Relaxed structures from a DFT study of a free-standing (010) film of 6 cation layers cut from polar orthorhombic (Pca21) Hf0.5Zr0.5O2; polar axis c, Hf and Zr in alternate planes, with 2 × (O replaced by NH) on each face per 27 Å² cell

They can include metastable forms, forms that only their symmetry keeps from distorting, and reference structures, such as a clean host or a free molecule. Many lattices were held, and may come from another functional. Learned potentials proposed many of the starting structures, and made any amorphous part.

A film (4 H, 6 Hf, 4 N, 20 O and 6 Zr atoms), relaxed in r2SCAN+rVV10:
40
Lattice="5.0614 0 0 -0.0189 5.2481 0 0 0 30.7" pbc="T T F"
H 0.423 3.547 6.986
H 4.307 4.624 7.159
N 4.945 4.037 7.702
O 2.405 1.276 8.013
Hf 1.266 0.058 9.126
Zr 3.614 2.515 9.15
N 2.477 3.959 9.948
O 4.934 1.166 10.115
O 4.984 3.728 10.288
O 2.422 1.29 10.614
Hf 1.251 2.79 11.5
Zr 3.734 5.042 11.462
O 3.007 3.335 12.48
O 0.525 4.553 12.496
O 0.461 1.875 13.115
O 3.049 0.68 13.214
Hf 1.232 0.165 14.178
Zr 3.745 2.443 14.18
O 5.028 3.846 15.164
O 2.471 4.025 15.152
O 5.037 1.222 15.541
O 2.48 1.401 15.553
Hf 1.223 2.789 16.526
Zr 3.736 5.067 16.525
O 3.041 3.303 17.491
O 0.452 4.499 17.59
O 3.017 0.711 18.224
O 0.535 1.929 18.209
Hf 1.262 0.166 19.204
Zr 3.744 2.418 19.243
O 2.413 3.914 20.091
O 4.994 1.104 20.417
O 4.925 3.79 20.59
N 2.488 1.335 20.757
Hf 1.257 2.682 21.579
Zr 3.606 5.139 21.555
O 2.396 3.901 22.691
N 4.957 1.411 23.002
H 4.321 1.996 23.55
H 0.438 0.918 23.714

A film (4 H, 6 Hf, 4 N, 20 O and 6 Zr atoms), relaxed in r2SCAN+rVV10:
40
Lattice="5.0614 0 0 -0.0189 5.2481 0 0 0 30.6" pbc="T T F"
H 1.767 1.45 7.009
H 3.231 0.705 7.21
N 2.421 1.079 7.689
O 4.974 1.379 8.099
Zr 3.669 2.345 9.242
Hf 1.124 0.286 9.276
O 2.411 3.992 9.898
O 4.949 3.913 9.984
N 2.386 1.324 10.486
O 4.916 1.361 10.634
Hf 1.171 2.834 11.443
Zr 3.626 5.09 11.444
O 3.038 3.305 12.37
O 0.541 4.614 12.383
O 3.073 0.676 13.212
O 0.555 1.992 13.19
Hf 1.177 0.216 14.135
Zr 3.701 2.484 14.139
O 4.964 3.917 15.081
O 2.417 4.034 15.076
O 4.973 1.293 15.518
O 2.426 1.41 15.523
Hf 1.167 2.841 16.464
Zr 3.691 5.108 16.461
O 3.063 3.301 17.387
O 0.544 4.617 17.409
O 3.046 0.682 18.229
O 0.548 1.991 18.215
Hf 1.178 0.211 19.156
Zr 3.633 2.468 19.156
O 4.904 3.987 19.965
N 2.374 3.949 20.114
O 4.955 1.292 20.614
O 2.417 1.369 20.7
Hf 1.111 2.913 21.324
Zr 3.658 4.972 21.357
O 4.966 4.013 22.5
N 2.411 3.704 22.91
H 3.221 3.331 23.389
H 1.76 4.078 23.591

A film (4 H, 6 Hf, 4 N, 20 O and 6 Zr atoms), relaxed in r2SCAN+rVV10:
40
Lattice="5.0614 0 0 -0.0189 5.2481 0 0 0 30.6" pbc="T T F"
H 0.332 1.295 6.986
H 4.009 0.471 7.281
N 4.816 0.897 7.719
O 2.253 1.446 7.977
Hf 1.238 0.242 9.224
Zr 3.598 2.286 9.182
O 5.006 3.837 9.932
O 2.473 3.964 9.854
O 5.001 1.295 10.426
N 2.471 1.277 10.554
Hf 1.198 2.79 11.378
Zr 3.72 5.046 11.417
O 3.061 3.291 12.34
O 0.585 4.574 12.34
O 0.561 1.934 13.097
O 3.133 0.638 13.185
Hf 1.233 0.18 14.086
Zr 3.75 2.45 14.089
O 2.465 4.016 15.044
O 5.024 3.873 15.052
O 5.032 1.238 15.461
O 2.472 1.395 15.463
Hf 1.217 2.797 16.424
Zr 3.729 5.072 16.422
O 3.045 3.304 17.383
O 0.455 4.509 17.482
O 3.023 0.712 18.128
O 0.545 1.943 18.116
Hf 1.261 0.172 19.103
Zr 3.744 2.423 19.141
O 2.412 3.918 19.988
O 4.993 1.109 20.317
O 4.923 3.796 20.487
N 2.487 1.34 20.656
Hf 1.255 2.686 21.476
Zr 3.604 5.144 21.454
O 2.394 3.905 22.589
N 4.954 1.416 22.901
H 4.319 2.001 23.449
H 0.435 0.923 23.614
